Relaxed crystal structures

La3GaSe6 (Cmc21), relaxed in r2SCAN:
{"group": "Cmc2_1", "cell": {"a": 11.685, "b": 14.497, "c": 7.015}, "sites": [["La", "4a", 0, 0.1021, 0], ["La", "8b", 0.1844, 0.4, 0.0825], ["Ga", "4a", 0, 0.3021, 0.6276], ["Se", "4a", 0, 0.2834, 0.2861], ["Se", "4a", 0, 0.4585, 0.762], ["Se", "8b", 0.1611, 0.0262, 0.2917], ["Se", "8b", 0.1632, 0.2376, 0.7915]]}

La3Ga3Al2SnO14 (P321), relaxed in r2SCAN:
{"group": "P321", "cell": {"a": 8.248, "c": 5.129}, "sites": [["La", "3e", 0.4299, 0, 0], ["Ga", "3f", 0.7525, 0, 0.5], ["Al", "2d", "1/3", "2/3", 0.4638], ["Sn", "1a", 0, 0, 0], ["O", "2d", "1/3", "2/3", 0.8024], ["O", "6g", 0.0857, 0.2286, 0.7603], ["O", "6g", 0.1529, 0.6877, 0.3126]]}

La4Ga2O9 (P21/c), relaxed in r2SCAN:
{"group": "P2_1/c", "cell": {"a": 7.985, "b": 11.212, "c": 11.615, "beta": 109.49}, "sites": [["La", "4e", 0.0222, 0.0982, 0.2867], ["La", "4e", 0.1665, 0.6233, 0.5734], ["La", "4e", 0.336, 0.1242, 0.915], ["La", "4e", 0.4745, 0.5847, 0.1915], ["Ga", "4e", 0.1537, 0.1894, 0.6185], ["Ga", "4e", 0.2787, 0.6922, 0.8704], ["O", "4e", 0.0707, 0.0094, 0.8992], ["O", "4e", 0.0659, 0.7479, 0.883], ["O", "4e", 0.1369, 0.2281, 0.4626], ["O", "4e", 0.2039, 0.037, 0.6776], ["O", "4e", 0.2675, 0.7194, 0.2333], ["O", "4e", 0.2769, 0.5365, 0.8237], ["O", "4e", 0.285, 0.2182, 0.2487], ["O", "4e", 0.4246, 0.0017, 0.105], ["O", "4e", 0.4234, 0.7329, 0.0222]]}

SrLaGaO4 (P212121), relaxed in r2SCAN:
{"group": "P2_12_12_1", "cell": {"a": 5.868, "b": 7.157, "c": 9.889}, "sites": [["Sr", "4a", 0.0308, 0.0807, 0.4181], ["La", "4a", 0.0193, 0.2431, 0.8002], ["Ga", "4a", 0.0119, 0.533, 0.41], ["O", "4a", -0.0133, 0.38, 0.5597], ["O", "4a", 0.13, 0.7596, 0.4636], ["O", "4a", 0.2354, 0.4615, 0.2871], ["O", "4a", 0.2469, 0.9977, 0.1922]]}
